Relaxed structures from a DFT study of SF4 adsorbed on bare Cu(111)

They can include metastable forms and reference structures, such as a clean host or a free molecule. Learned potentials proposed many of the starting structures, and made any amorphous part.

A slab (Cu64F4S), relaxed in r2SCAN+rVV10 with the first 32 atoms held:
69
Lattice="10.07 0 0 -5.035 8.7209 0 0 0 27" pbc="T T F"
Cu 0 1.454 5
Cu 2.518 1.454 5
Cu 5.035 1.454 5
Cu 7.553 1.454 5
Cu -1.259 3.634 5
Cu 1.259 3.634 5
Cu 3.776 3.634 5
Cu 6.294 3.634 5
Cu -2.518 5.814 5
Cu 0 5.814 5
Cu 2.518 5.814 5
Cu 5.035 5.814 5
Cu -3.776 7.994 5
Cu -1.259 7.994 5
Cu 1.259 7.994 5
Cu 3.776 7.994 5
Cu 1.259 0.727 7.056
Cu 3.776 0.727 7.056
Cu 6.294 0.727 7.056
Cu 8.811 0.727 7.056
Cu 0 2.907 7.056
Cu 2.518 2.907 7.056
Cu 5.035 2.907 7.056
Cu 7.553 2.907 7.056
Cu -1.259 5.087 7.056
Cu 1.259 5.087 7.056
Cu 3.776 5.087 7.056
Cu 6.294 5.087 7.056
Cu -2.518 7.267 7.056
Cu 0 7.267 7.056
Cu 2.518 7.267 7.056
Cu 5.035 7.267 7.056
Cu 2.481 0.016 9.089
Cu 5.001 0.02 9.092
Cu 7.513 0.023 9.097
Cu 10.028 0.021 9.086
Cu 1.221 2.207 9.103
Cu 3.743 2.2 9.095
Cu 6.259 2.199 9.092
Cu 8.773 2.209 9.099
Cu -0.035 4.38 9.113
Cu 2.476 4.38 9.103
Cu 5.003 4.384 9.089
Cu 7.526 4.386 9.111
Cu -1.295 6.551 9.111
Cu 1.215 6.56 9.099
Cu 3.736 6.567 9.086
Cu 6.26 6.561 9.098
Cu -0.054 1.465 11.11
Cu 2.487 1.463 11.114
Cu 4.994 1.477 11.126
Cu 7.502 1.475 11.136
Cu 1.262 3.633 11.14
Cu 6.235 3.648 11.114
Cu 3.753 3.656 11.114
Cu 4.966 5.845 11.111
Cu -2.612 5.87 11.132
Cu 2.48 5.855 11.11
Cu -3.837 8.038 11.112
Cu -1.3 8.037 11.115
Cu 1.215 8.028 11.136
Cu 3.725 8.024 11.127
Cu -1.32 3.63 11.156
Cu -0.03 5.868 11.156
S -0.696 4.745 13.196
F 0.817 3.877 13.288
F -2.188 5.605 13.323
F -1.245 3.758 14.335
F -0.107 5.736 14.311

A slab (Cu64F4S), relaxed in r2SCAN+rVV10 with the first 32 atoms held:
69
Lattice="10.07 0 0 -5.035 8.7209 0 0 0 27" pbc="T T F"
Cu 0 1.454 5
Cu 2.518 1.454 5
Cu 5.035 1.454 5
Cu 7.553 1.454 5
Cu -1.259 3.634 5
Cu 1.259 3.634 5
Cu 3.776 3.634 5
Cu 6.294 3.634 5
Cu -2.518 5.814 5
Cu 0 5.814 5
Cu 2.518 5.814 5
Cu 5.035 5.814 5
Cu -3.776 7.994 5
Cu -1.259 7.994 5
Cu 1.259 7.994 5
Cu 3.776 7.994 5
Cu 1.259 0.727 7.056
Cu 3.776 0.727 7.056
Cu 6.294 0.727 7.056
Cu 8.811 0.727 7.056
Cu 0 2.907 7.056
Cu 2.518 2.907 7.056
Cu 5.035 2.907 7.056
Cu 7.553 2.907 7.056
Cu -1.259 5.087 7.056
Cu 1.259 5.087 7.056
Cu 3.776 5.087 7.056
Cu 6.294 5.087 7.056
Cu -2.518 7.267 7.056
Cu 0 7.267 7.056
Cu 2.518 7.267 7.056
Cu 5.035 7.267 7.056
Cu 2.48 0.023 9.087
Cu 4.999 0.023 9.09
Cu 7.516 0.022 9.089
Cu 10.032 0.019 9.089
Cu 1.221 2.2 9.095
Cu 3.74 2.201 9.098
Cu 6.257 2.198 9.09
Cu 8.773 2.197 9.088
Cu -0.039 4.387 9.106
Cu 2.481 4.382 9.094
Cu 4.999 4.382 9.097
Cu 7.514 4.394 9.109
Cu -1.296 6.557 9.116
Cu 1.215 6.559 9.105
Cu 3.739 6.563 9.09
Cu 6.263 6.558 9.111
Cu -0.048 1.48 11.124
Cu 2.468 1.488 11.129
Cu 4.988 1.485 11.127
Cu 7.504 1.474 11.127
Cu -1.311 3.634 11.106
Cu 1.221 3.65 11.118
Cu 6.239 3.647 11.117
Cu 3.728 3.658 11.126
Cu 2.478 5.84 11.121
Cu 4.964 5.84 11.117
Cu -3.827 8.04 11.114
Cu 1.215 8.033 11.113
Cu 3.727 8.025 11.118
Cu -1.31 8.052 11.104
Cu -2.574 5.837 11.182
Cu -0.02 5.84 11.154
F -0.604 5.848 13.368
S -2.353 5.868 13.461
F 6.1 5.888 13.789
F -2.204 4.684 14.488
F -2.177 7.046 14.492

A slab (Cu64F4S), relaxed in r2SCAN+rVV10 with the first 32 atoms held:
69
Lattice="10.07 0 0 -5.035 8.7209 0 0 0 27" pbc="T T F"
Cu 0 1.454 5
Cu 2.518 1.454 5
Cu 5.035 1.454 5
Cu 7.553 1.454 5
Cu -1.259 3.634 5
Cu 1.259 3.634 5
Cu 3.776 3.634 5
Cu 6.294 3.634 5
Cu -2.518 5.814 5
Cu 0 5.814 5
Cu 2.518 5.814 5
Cu 5.035 5.814 5
Cu -3.776 7.994 5
Cu -1.259 7.994 5
Cu 1.259 7.994 5
Cu 3.776 7.994 5
Cu 1.259 0.727 7.056
Cu 3.776 0.727 7.056
Cu 6.294 0.727 7.056
Cu 8.811 0.727 7.056
Cu 0 2.907 7.056
Cu 2.518 2.907 7.056
Cu 5.035 2.907 7.056
Cu 7.553 2.907 7.056
Cu -1.259 5.087 7.056
Cu 1.259 5.087 7.056
Cu 3.776 5.087 7.056
Cu 6.294 5.087 7.056
Cu -2.518 7.267 7.056
Cu 0 7.267 7.056
Cu 2.518 7.267 7.056
Cu 5.035 7.267 7.056
Cu 2.49 0.016 9.112
Cu 4.99 0.018 9.113
Cu 7.516 0.023 9.09
Cu 10.031 0.024 9.086
Cu 1.219 2.201 9.088
Cu 3.74 2.202 9.1
Cu 6.258 2.201 9.095
Cu 8.774 2.201 9.089
Cu -0.038 4.38 9.09
Cu 2.479 4.381 9.095
Cu 4.997 4.382 9.097
Cu 7.516 4.385 9.103
Cu -1.3 6.568 9.117
Cu 1.226 6.561 9.087
Cu 3.74 6.564 9.094
Cu 6.26 6.56 9.105
Cu -0.054 1.485 11.124
Cu 2.456 1.496 11.118
Cu 4.996 1.501 11.121
Cu 7.508 1.48 11.12
Cu -1.302 3.653 11.118
Cu 1.212 3.659 11.125
Cu 3.724 3.667 11.128
Cu 6.242 3.659 11.125
Cu -2.58 5.821 11.142
Cu -0.024 5.828 11.107
Cu 2.475 5.839 11.128
Cu 4.975 5.84 11.124
Cu -3.848 8.033 11.111
Cu 1.229 8.014 11.113
Cu 3.727 8.023 11.123
Cu -1.311 8.029 11.19
F -2.216 6.419 13.496
S -1.35 7.898 13.497
F 4.517 0.597 13.741
F -0.379 7.222 14.533
F -2.428 8.424 14.512

A slab (Cu64F4S), relaxed in r2SCAN+rVV10 with the first 32 atoms held:
69
Lattice="10.07 0 0 -5.035 8.7209 0 0 0 27" pbc="T T F"
Cu 0 1.454 5
Cu 2.518 1.454 5
Cu 5.035 1.454 5
Cu 7.553 1.454 5
Cu -1.259 3.634 5
Cu 1.259 3.634 5
Cu 3.776 3.634 5
Cu 6.294 3.634 5
Cu -2.518 5.814 5
Cu 0 5.814 5
Cu 2.518 5.814 5
Cu 5.035 5.814 5
Cu -3.776 7.994 5
Cu -1.259 7.994 5
Cu 1.259 7.994 5
Cu 3.776 7.994 5
Cu 1.259 0.727 7.056
Cu 3.776 0.727 7.056
Cu 6.294 0.727 7.056
Cu 8.811 0.727 7.056
Cu 0 2.907 7.056
Cu 2.518 2.907 7.056
Cu 5.035 2.907 7.056
Cu 7.553 2.907 7.056
Cu -1.259 5.087 7.056
Cu 1.259 5.087 7.056
Cu 3.776 5.087 7.056
Cu 6.294 5.087 7.056
Cu -2.518 7.267 7.056
Cu 0 7.267 7.056
Cu 2.518 7.267 7.056
Cu 5.035 7.267 7.056
Cu 2.479 0.02 9.089
Cu 4.999 0.024 9.088
Cu 7.516 0.023 9.091
Cu 10.032 0.022 9.089
Cu 1.22 2.197 9.088
Cu 3.739 2.201 9.096
Cu 6.258 2.201 9.098
Cu 8.774 2.198 9.089
Cu -0.039 4.394 9.11
Cu 2.479 4.384 9.101
Cu 4.998 4.382 9.095
Cu 7.517 4.384 9.1
Cu -1.291 6.558 9.113
Cu 1.217 6.558 9.113
Cu 3.737 6.562 9.097
Cu 6.258 6.562 9.095
Cu -0.049 1.475 11.126
Cu 2.468 1.482 11.125
Cu 4.987 1.488 11.129
Cu 7.505 1.482 11.127
Cu -1.311 3.643 11.113
Cu 1.212 3.639 11.11
Cu 3.734 3.655 11.122
Cu 6.243 3.657 11.125
Cu -2.59 5.84 11.127
Cu 2.495 5.84 11.131
Cu 4.988 5.841 11.124
Cu -3.828 8.027 11.117
Cu -1.308 8.046 11.11
Cu 1.211 8.045 11.109
Cu 3.729 8.028 11.118
Cu -0.049 5.838 11.184
S -0.013 5.852 13.476
F 1.677 5.782 13.57
F -1.686 5.922 13.63
F -0.04 4.667 14.51
F 0.059 7.037 14.508

A slab (Cu64F4S), relaxed in rev-vdW-DF2 with the first 32 atoms held:
69
Lattice="10.204 0 0 -5.102 8.8369 0 0 0 27.3591" pbc="T T F"
Cu 0 1.473 5.066
Cu 2.551 1.473 5.066
Cu 5.102 1.473 5.066
Cu 7.653 1.473 5.066
Cu -1.276 3.682 5.066
Cu 1.276 3.682 5.066
Cu 3.826 3.682 5.066
Cu 6.378 3.682 5.066
Cu -2.551 5.891 5.066
Cu 0 5.891 5.066
Cu 2.551 5.891 5.066
Cu 5.102 5.891 5.066
Cu -3.826 8.1 5.066
Cu -1.276 8.1 5.066
Cu 1.276 8.1 5.066
Cu 3.826 8.1 5.066
Cu 1.276 0.737 7.15
Cu 3.826 0.737 7.15
Cu 6.378 0.737 7.15
Cu 8.928 0.737 7.15
Cu 0 2.946 7.15
Cu 2.551 2.946 7.15
Cu 5.102 2.946 7.15
Cu 7.653 2.946 7.15
Cu -1.276 5.155 7.15
Cu 1.276 5.155 7.15
Cu 3.826 5.155 7.15
Cu 6.378 5.155 7.15
Cu -2.551 7.364 7.15
Cu 0 7.364 7.15
Cu 2.552 7.364 7.15
Cu 5.102 7.364 7.15
Cu 2.516 0.019 9.21
Cu 5.068 0.022 9.208
Cu 7.62 0.021 9.21
Cu 10.169 0.021 9.211
Cu 1.24 2.225 9.209
Cu 3.792 2.228 9.215
Cu 6.344 2.229 9.216
Cu 8.894 2.225 9.209
Cu -0.035 4.446 9.224
Cu 2.516 4.439 9.217
Cu 5.068 4.439 9.214
Cu 7.619 4.439 9.217
Cu -1.307 6.645 9.226
Cu 1.238 6.645 9.226
Cu 3.791 6.648 9.214
Cu 6.343 6.648 9.213
Cu -0.043 1.493 11.276
Cu 2.507 1.498 11.274
Cu 5.058 1.502 11.277
Cu 7.61 1.498 11.275
Cu -1.32 3.694 11.264
Cu 1.232 3.692 11.261
Cu 3.787 3.702 11.271
Cu 6.333 3.703 11.273
Cu -2.611 5.915 11.269
Cu -0.043 5.913 11.315
Cu 2.525 5.916 11.271
Cu 5.06 5.916 11.272
Cu -3.871 8.129 11.268
Cu -1.318 8.141 11.262
Cu 1.232 8.141 11.26
Cu 3.785 8.13 11.268
S -0.001 5.923 13.81
F 1.709 5.893 13.886
F -1.697 5.951 13.948
F 0.001 4.706 14.841
F 0.042 7.122 14.862

A slab (Cu64F4S), relaxed in vdW-DF2 with the first 32 atoms held:
69
Lattice="10.6168 0 0 -5.3084 9.1944 0 0 0 28.4661" pbc="T T F"
Cu 0 1.533 5.271
Cu 2.655 1.533 5.271
Cu 5.308 1.533 5.271
Cu 7.963 1.533 5.271
Cu -1.327 3.831 5.271
Cu 1.327 3.831 5.271
Cu 3.981 3.831 5.271
Cu 6.636 3.831 5.271
Cu -2.655 6.13 5.271
Cu 0 6.13 5.271
Cu 2.655 6.13 5.271
Cu 5.308 6.13 5.271
Cu -3.981 8.428 5.271
Cu -1.327 8.428 5.271
Cu 1.327 8.428 5.271
Cu 3.981 8.428 5.271
Cu 1.327 0.766 7.439
Cu 3.981 0.766 7.439
Cu 6.636 0.766 7.439
Cu 9.289 0.766 7.439
Cu 0 3.065 7.439
Cu 2.655 3.065 7.439
Cu 5.308 3.065 7.439
Cu 7.963 3.065 7.439
Cu -1.327 5.363 7.439
Cu 1.327 5.363 7.439
Cu 3.981 5.363 7.439
Cu 6.636 5.363 7.439
Cu -2.655 7.662 7.439
Cu 0 7.662 7.439
Cu 2.655 7.662 7.439
Cu 5.308 7.662 7.439
Cu 2.63 0.013 9.587
Cu 5.286 0.014 9.584
Cu 7.941 0.014 9.586
Cu 10.594 0.013 9.588
Cu 1.304 2.311 9.587
Cu 3.959 2.312 9.589
Cu 6.613 2.312 9.588
Cu 9.267 2.311 9.587
Cu -0.023 4.61 9.582
Cu 2.632 4.612 9.589
Cu 5.286 4.611 9.589
Cu 7.939 4.611 9.589
Cu -1.351 6.909 9.586
Cu 1.305 6.909 9.586
Cu 3.958 6.909 9.591
Cu 6.613 6.909 9.591
Cu -0.023 1.544 11.741
Cu 2.631 1.546 11.741
Cu 5.286 1.546 11.743
Cu 7.94 1.546 11.742
Cu -1.35 3.842 11.733
Cu 1.303 3.842 11.732
Cu 3.959 3.843 11.741
Cu 6.613 3.843 11.742
Cu -2.677 6.143 11.745
Cu -0.022 6.14 11.739
Cu 2.632 6.144 11.745
Cu 5.286 6.143 11.743
Cu -4.004 8.442 11.742
Cu -1.349 8.445 11.733
Cu 1.304 8.446 11.733
Cu 3.958 8.443 11.742
F 0.002 4.481 15.023
F 1.756 6.029 15.017
F -1.713 6.072 15.045
S 0.021 6.097 14.981
F 0.038 6.363 16.581
